Relaxed surfaces of CaZr3O (Cmcm)

Miller indices refer to the conventional cell with roughly a = 3.3 Å, b = 16.2 Å, c = 8.3 Å. A slab's termination, or an adsorbate's site, needn't be the most stable one. Unless it was free, the lattice is the bulk crystal's, which may come from another functional.

A (131) slab (8 Ca, 8 O and 24 Zr atoms, net moment 5.2 μB), relaxed in r2SCAN with the first 17 atoms held:
40
Lattice="8.9625 0 0 -1.8871 9.4581 0 0 0 24.9857" pbc="T T F"
Zr 3.262 3.528 10.428
Ca 3.891 0.1 10.584
O 5.188 4.612 10.707
Ca 6.485 9.123 10.831
Zr 7.114 5.695 10.987
Zr 0.162 3.302 11.197
Zr 4.014 6.472 11.188
O 0.078 5.38 12.061
Zr 5.105 4.289 12.934
Zr -0.006 7.458 12.925
Zr 2.004 5.065 13.135
Ca 2.633 1.637 13.291
O 3.93 6.149 13.415
Ca 7.114 1.202 13.538
Zr 5.856 7.233 13.694
Zr 7.866 4.84 13.905
Zr 2.756 8.009 13.895
Zr 2.458 4.342 7.567
Ca 3.339 7.898 7.758
Zr 7.487 1.246 7.943
Zr 4.398 2.137 7.884
O 6.429 3.118 7.933
Ca -0.921 7.559 7.956
Zr -0.656 4.191 8.366
Zr 5.259 4.934 8.498
Zr 1.343 1.745 8.63
O 1.312 3.85 9.364
Zr 1.263 5.935 10.208
Zr 6.34 2.735 10.277
O -1.16 6.916 14.768
Zr 3.868 5.834 15.627
Zr -1.213 8.986 15.635
Zr 0.811 6.538 15.756
Ca 1.059 3.2 16.14
Zr 3.462 0.053 16.238
O 2.657 7.64 16.213
Zr 4.648 8.635 16.345
Ca 5.671 2.802 16.361
Zr 6.696 6.335 16.568
O 6.495 8.304 17.19

A (010) slab (8 Ca, 8 O and 24 Zr atoms, net moment 4.3 μB), relaxed in r2SCAN with the first 20 atoms held:
40
Lattice="3.3579 0 0 0 16.6194 0 0 0 31.4696" pbc="T T F"
O 0 0 11.872
O 0 4.155 11.872
O 0 8.31 11.872
O 0 12.465 11.872
Zr 0 2.077 12.677
Zr 0 10.387 12.677
Zr 1.679 4.743 13.253
Zr 1.679 7.721 13.253
Zr 1.679 13.053 13.253
Zr 1.679 16.031 13.253
Ca 1.679 2.077 15.735
Ca 1.679 10.387 15.735
Ca 0 6.232 16.235
Ca 0 14.542 16.235
Zr 0 0.588 18.717
Zr 0 3.567 18.717
Zr 0 8.898 18.717
Zr 0 11.876 18.717
Zr 1.679 6.232 19.293
Zr 1.679 14.542 19.293
Ca 0 10.387 7.716
Ca 1.679 6.381 8.19
Ca 1.679 14.393 8.19
Zr 1.679 0.565 10.485
Zr 1.679 3.59 10.485
Zr 1.679 8.901 10.493
Zr 1.679 11.873 10.493
Zr 0 6.235 11.074
Zr 0 14.54 11.074
O 1.679 4.161 20.099
O 1.679 8.312 20.081
O 1.679 12.462 20.081
O 1.679 16.613 20.099
Zr 1.679 2.077 20.893
Zr 1.679 10.387 20.926
Zr 0 4.728 21.465
Zr 0 7.709 21.457
Zr 0 13.065 21.457
Zr 0 16.046 21.465
Ca 0 2.077 23.71

A (130) slab (8 Ca, 8 O and 24 Zr atoms, net moment 3 μB), relaxed in r2SCAN:
40
Lattice="8.3097 0 0 0 9.6445 0 0 0 25.0324" pbc="T T F"
Ca 2.077 7.65 7.456
Zr 0.694 1.466 7.986
Zr 3.461 1.466 7.986
Zr 2.077 4.225 8.007
O 0.017 3.509 8.203
O 4.138 3.509 8.203
Ca 6.232 8.816 8.396
Zr 6.232 2.969 8.714
Zr 4.728 5.534 8.976
Zr 7.737 5.534 8.976
Zr 0.584 3.174 10.503
Zr 3.571 3.174 10.503
Zr 2.077 5.924 10.623
Ca 2.077 9.339 10.607
O 4.162 5.28 11.113
O 8.302 5.28 11.113
Ca 6.232 1.018 11.453
Zr 6.232 4.579 11.488
Zr 4.754 7.33 11.789
Zr 7.711 7.33 11.789
Zr 0.599 4.946 13.244
Zr 3.556 4.946 13.244
Zr 2.077 7.696 13.544
Ca 2.077 1.613 13.579
O 0.008 6.995 13.919
O 4.147 6.995 13.919
Ca 6.232 2.937 14.425
Zr 6.232 6.352 14.41
Zr 4.739 9.101 14.529
Zr 7.725 9.101 14.529
Zr 0.573 6.741 16.056
Zr 3.582 6.741 16.056
Zr 2.077 9.306 16.319
Ca 2.077 3.46 16.636
O 4.172 8.767 16.829
O 8.293 8.767 16.829
Zr 4.849 1.165 17.047
Zr 7.616 1.165 17.047
Zr 6.232 8.05 17.026
Ca 6.232 4.626 17.576

A (041) slab (12 Ca, 12 O and 36 Zr atoms, net moment 7.5 μB), relaxed in r2SCAN:
60
Lattice="3.3579 0 0 0 37.0864 0 0 0 26.0772" pbc="T T F"
O 0 0.012 7.749
Zr 0 34.954 7.702
Zr 1.679 16.451 7.787
Zr 1.679 32.289 8.298
Zr 0 13.757 8.381
Ca 1.679 26.031 8.808
Zr 1.679 0.163 8.903
Ca 0 7.423 8.975
Zr 0 18.555 9.086
O 0 33.43 9.296
O 1.679 14.919 9.4
Zr 1.679 29.538 9.575
Zr 0 10.971 9.692
Ca 0 21.941 10.281
Zr 1.679 34.562 10.278
Ca 1.679 3.455 10.435
Zr 0 15.976 10.429
Zr 1.679 13.311 10.944
Zr 0 31.873 10.873
O 0 29.643 11.04
O 1.679 11.093 11.156
Zr 0 27.41 11.296
Zr 1.679 8.873 11.453
Zr 1.679 24.74 11.981
Zr 0 6.23 12.153
Ca 0 0.149 12.342
Ca 1.679 18.672 12.328
Zr 1.679 29.728 12.54
Zr 0 11.208 12.669
O 0 25.902 12.948
O 1.679 7.385 13.129
Zr 1.679 22.079 13.408
Zr 0 3.559 13.537
Ca 0 14.615 13.749
Ca 1.679 33.138 13.735
Zr 1.679 27.057 13.924
Zr 0 8.547 14.096
Zr 0 24.414 14.624
Zr 1.679 5.876 14.781
O 0 22.194 14.921
O 1.679 3.644 15.037
Zr 0 19.976 15.133
Zr 1.679 1.414 15.204
Zr 1.679 17.311 15.648
Ca 0 29.832 15.643
Ca 1.679 11.346 15.796
Zr 0 35.811 15.799
Zr 1.679 22.316 16.385
Zr 0 3.748 16.503
O 0 18.368 16.678
O 1.679 36.944 16.781
Zr 1.679 14.732 16.991
Ca 1.679 25.864 17.102
Zr 0 33.124 17.174
Ca 0 7.256 17.269
Zr 1.679 19.529 17.696
Zr 0 0.998 17.779
Zr 0 16.836 18.291
O 1.679 33.275 18.328
Zr 1.679 35.419 18.375

A (010) slab (4 Ca, 4 O and 12 Zr atoms, net moment 2.7 μB), relaxed in r2SCAN with the first 7 atoms held:
20
Lattice="3.3579 0 0 0 8.3097 0 0 0 28.9878" pbc="T T F"
Ca 0 2.077 12.753
Ca 1.679 6.232 13.253
Zr 1.679 0.588 15.735
Zr 1.679 3.567 15.735
Zr 0 6.232 16.311
O 0 0 17.115
O 0 4.155 17.115
Zr 0 0.597 7.539
Zr 0 3.558 7.539
Zr 1.679 6.232 8.052
O 1.679 4.16 8.905
O 1.679 8.305 8.905
Zr 1.679 2.077 9.689
Zr 0 4.76 10.267
Zr 0 7.705 10.267
Zr 0 2.077 17.912
Zr 1.679 4.737 18.509
Zr 1.679 7.728 18.509
Ca 1.679 2.077 20.839
Ca 0 6.232 21.272

A (021) slab (8 Ca, 8 O and 24 Zr atoms, net moment 3 μB), relaxed in r2SCAN:
40
Lattice="3.3579 0 0 0 23.3836 0 0 0 26.7112" pbc="T T F"
O 0 23.293 7.69
Zr 1.679 9.687 8.415
Zr 0 21.265 8.374
Zr 1.679 0.463 8.723
Zr 0 12.128 8.98
Ca 0 15.668 9.126
Ca 1.679 3.994 9.216
Zr 0 7.355 9.882
Zr 1.679 18.97 9.872
O 1.679 8.797 10.441
O 0 20.385 10.387
Zr 1.679 21.786 10.931
Zr 0 10.144 11.059
Ca 0 1.569 12.006
Zr 0 5.262 11.998
Ca 1.679 13.276 12.027
Zr 1.679 16.905 11.962
Zr 0 19.511 12.442
Zr 1.679 7.844 12.461
O 0 17.461 13.34
O 1.679 5.803 13.371
Zr 1.679 3.752 14.269
Zr 0 15.419 14.25
Zr 0 6.359 14.749
Ca 0 9.987 14.684
Zr 1.679 18.002 14.713
Ca 1.679 21.694 14.705
Zr 1.679 13.12 15.652
Zr 0 1.478 15.78
O 1.679 2.879 16.324
O 0 14.466 16.27
Zr 0 4.294 16.84
Zr 1.679 15.909 16.83
Ca 0 19.27 17.495
Ca 1.679 7.595 17.586
Zr 1.679 11.136 17.731
Zr 0 22.801 17.988
Zr 1.679 1.999 18.337
Zr 0 13.576 18.296
O 1.679 23.354 19.021

A (001) slab (8 Ca, 8 O and 24 Zr atoms, net moment 5.2 μB), relaxed in r2SCAN:
40
Lattice="3.3579 0 0 0 16.4496 0 0 0 31.6394" pbc="T T F"
O 0 15.77 7.615
Zr 1.679 14.856 8.194
Zr 0 6.604 8.323
Zr 0 0.622 9.498
Zr 1.679 8.8 9.5
Ca 1.679 3.853 9.923
Ca 0 12.076 10.024
Zr 1.679 15.026 11.122
Zr 0 6.747 11.173
O 1.679 8.147 11.639
O 0 16.419 11.629
Zr 1.679 1.342 12.206
Zr 0 9.55 12.228
Zr 0 15.634 13.738
Ca 0 4.332 13.813
Zr 1.679 7.406 13.766
Ca 1.679 12.547 13.811
Zr 1.679 1.374 15.214
Zr 0 9.596 15.237
O 0 -0.001 15.807
O 1.679 8.226 15.832
Zr 0 6.851 16.426
Zr 1.679 15.078 16.402
Ca 1.679 3.893 17.826
Ca 0 12.127 17.828
Zr 0 0.819 17.874
Zr 1.679 9.04 17.901
Zr 0 6.882 19.433
Zr 1.679 15.124 19.412
O 0 0.078 20
O 1.679 8.256 20.01
Zr 1.679 1.478 20.467
Zr 0 9.648 20.517
Ca 1.679 12.599 21.615
Ca 0 4.372 21.716
Zr 1.679 7.603 22.141
Zr 0 15.874 22.14
Zr 1.679 1.621 23.316
Zr 0 9.818 23.445
O 1.679 8.905 24.025

A (041) slab (6 Ca, 6 O and 18 Zr atoms, net moment 3.8 μB), relaxed in r2SCAN with the first 13 atoms held:
30
Lattice="3.3579 0 0 1.679 18.5432 0 0 0 25.8766" pbc="T T F"
Zr 1.679 13.314 10.995
O 1.679 11.096 11.196
Zr 1.679 8.877 11.396
Zr 3.358 6.232 12.062
Ca 3.358 0.073 12.341
Zr 3.358 11.181 12.694
O 1.679 7.372 13.039
Zr 3.358 3.563 13.383
Ca 3.358 14.671 13.736
Zr 3.358 8.511 14.015
Zr 1.679 5.867 14.681
O 1.679 3.648 14.881
Zr 1.679 1.429 15.082
Zr 1.679 16.322 7.732
O 1.679 18.464 7.733
Zr 3.358 13.671 8.398
Zr 1.679 0.104 8.88
Ca 3.358 7.484 8.893
O 1.679 14.828 9.366
Zr 3.358 10.981 9.713
Ca 1.679 3.44 10.304
Zr 3.358 15.988 10.313
Zr 1.679 17.308 15.639
Ca 1.679 11.28 15.803
Zr 3.358 3.742 16.369
O 3.358 18.372 16.647
Zr 1.679 14.724 16.987
Ca 3.358 7.247 17.192
Zr 3.358 0.984 17.658
Zr 3.358 16.83 18.269

A (113) slab (10 Ca, 10 O and 30 Zr atoms, net moment 2.5 μB), relaxed in r2SCAN with the first 19 atoms held:
50
Lattice="8.3944 0 0 2.0148 12.9024 0 0 0 25.1886" pbc="T T F"
Ca 3.449 2.164 10.656
O 8.394 5.352 10.688
Ca 4.946 8.539 10.721
Zr 8.049 12.393 10.961
Zr 6.706 3.926 11.12
Zr 8.511 1.374 11.322
O 9.066 10.545 11.748
Zr 7.606 6.813 12.174
Zr 1.017 4.261 12.376
Zr 1.688 8.696 12.535
O 7.723 2.835 12.807
Ca 4.274 6.022 12.84
Ca 4.792 12.55 12.775
Zr 7.378 9.876 13.08
Zr 6.034 1.409 13.239
Zr 9.854 11.759 13.441
O 8.394 8.028 13.867
Zr 6.935 4.296 14.293
Zr 0.345 1.744 14.495
O 8.417 2.473 7.766
Zr 9.022 11.671 8.075
Zr 0.877 0.697 8.327
Zr 2.285 9.185 8.313
O 9.083 7.91 8.638
Ca 4.258 5.149 8.759
Ca 5.664 11.53 8.763
Zr 6.674 1.884 8.85
Zr 7.592 6.466 9.005
Zr 0.698 3.776 9.215
O 7.723 0.047 9.715
Zr 8.219 9.362 10.042
Zr 1.715 6.781 10.304
Zr 2.428 11.165 10.51
Zr 1.003 6.167 14.628
O 7.047 0.38 14.93
Ca 3.58 3.358 14.934
Ca 4.1 10 14.929
Zr 6.659 7.399 15.13
Zr 7.366 11.817 15.299
Zr 9.243 9.202 15.594
O 7.711 5.587 15.929
Zr 6.317 2.007 16.32
Zr 9.837 12.186 16.637
Zr 8.792 3.755 16.714
Ca 3.433 6.948 16.752
Ca 2.787 0.45 16.922
O 8.392 10.694 16.984
Zr 6.143 4.91 17.263
Zr 6.799 9.428 17.298
Zr 8.454 6.903 17.539

A (010) slab (4 Ca, 4 O and 12 Zr atoms, net moment 0.9 μB), relaxed in r2SCAN:
20
Lattice="3.3579 0 0 0 8.3097 0 0 0 30.9695" pbc="T T F"
Ca 0 6.232 7.785
Zr 0 0.571 10.007
Zr 0 3.584 10.007
Zr 1.679 6.232 10.607
O 1.679 0.004 11.385
O 1.679 4.151 11.385
Zr 1.679 2.077 12.17
Zr 0 4.734 12.781
Zr 0 7.731 12.781
Ca 0 2.077 15.225
Ca 1.679 6.232 15.745
Zr 1.679 0.579 18.188
Zr 1.679 3.576 18.188
Zr 0 6.232 18.8
O 0 4.159 19.585
O 0 8.305 19.585
Zr 0 2.077 20.362
Zr 1.679 4.726 20.963
Zr 1.679 7.738 20.963
Ca 1.679 2.077 23.185

A (021) slab (4 Ca, 4 O and 12 Zr atoms, net moment 1.8 μB), relaxed in r2SCAN with the first 8 atoms held:
20
Lattice="3.3579 0 0 1.679 11.6918 0 0 0 25.8214" pbc="T T F"
Zr 3.358 10.128 11
Zr 3.358 5.233 11.961
Ca 3.358 1.592 12.072
Zr 1.679 7.828 12.466
O 1.679 5.786 13.356
Zr 1.679 3.744 14.245
Ca 3.358 9.979 14.639
Zr 3.358 6.339 14.751
O 1.679 11.626 7.737
Zr 1.679 9.609 8.422
Zr 1.679 0.492 8.771
Ca 1.679 3.973 9.197
Zr 3.358 7.315 9.895
O 1.679 8.729 10.43
Zr 3.358 1.431 15.643
O 1.679 2.774 16.262
Zr 3.358 4.213 16.831
Ca 1.679 7.57 17.58
Zr 1.679 11.118 17.7
Zr 1.679 1.873 18.285

A (001) slab (4 Ca, 4 O and 12 Zr atoms, net moment 2.6 μB), relaxed in r2SCAN with the first 8 atoms held:
20
Lattice="3.3579 0 0 1.679 8.2248 0 0 0 31.0511" pbc="T T F"
Zr 1.679 1.381 12.253
Ca 3.358 4.362 13.742
Zr 1.679 7.421 13.742
Zr 1.679 1.381 15.231
O 0 0 15.82
Zr 3.358 6.844 16.408
Zr 3.358 0.804 17.897
Ca 1.679 3.862 17.897
O 1.679 7.644 7.619
Zr 3.358 6.725 8.191
Zr 3.358 0.687 9.523
Ca 1.679 3.9 9.982
Zr 3.358 6.855 11.119
O 3.358 0.015 11.646
Zr 3.358 6.874 19.424
O 3.358 0.05 20.021
Zr 1.679 1.449 20.493
Ca 3.358 4.346 21.701
Zr 1.679 7.614 22.163
Zr 1.679 1.587 23.34
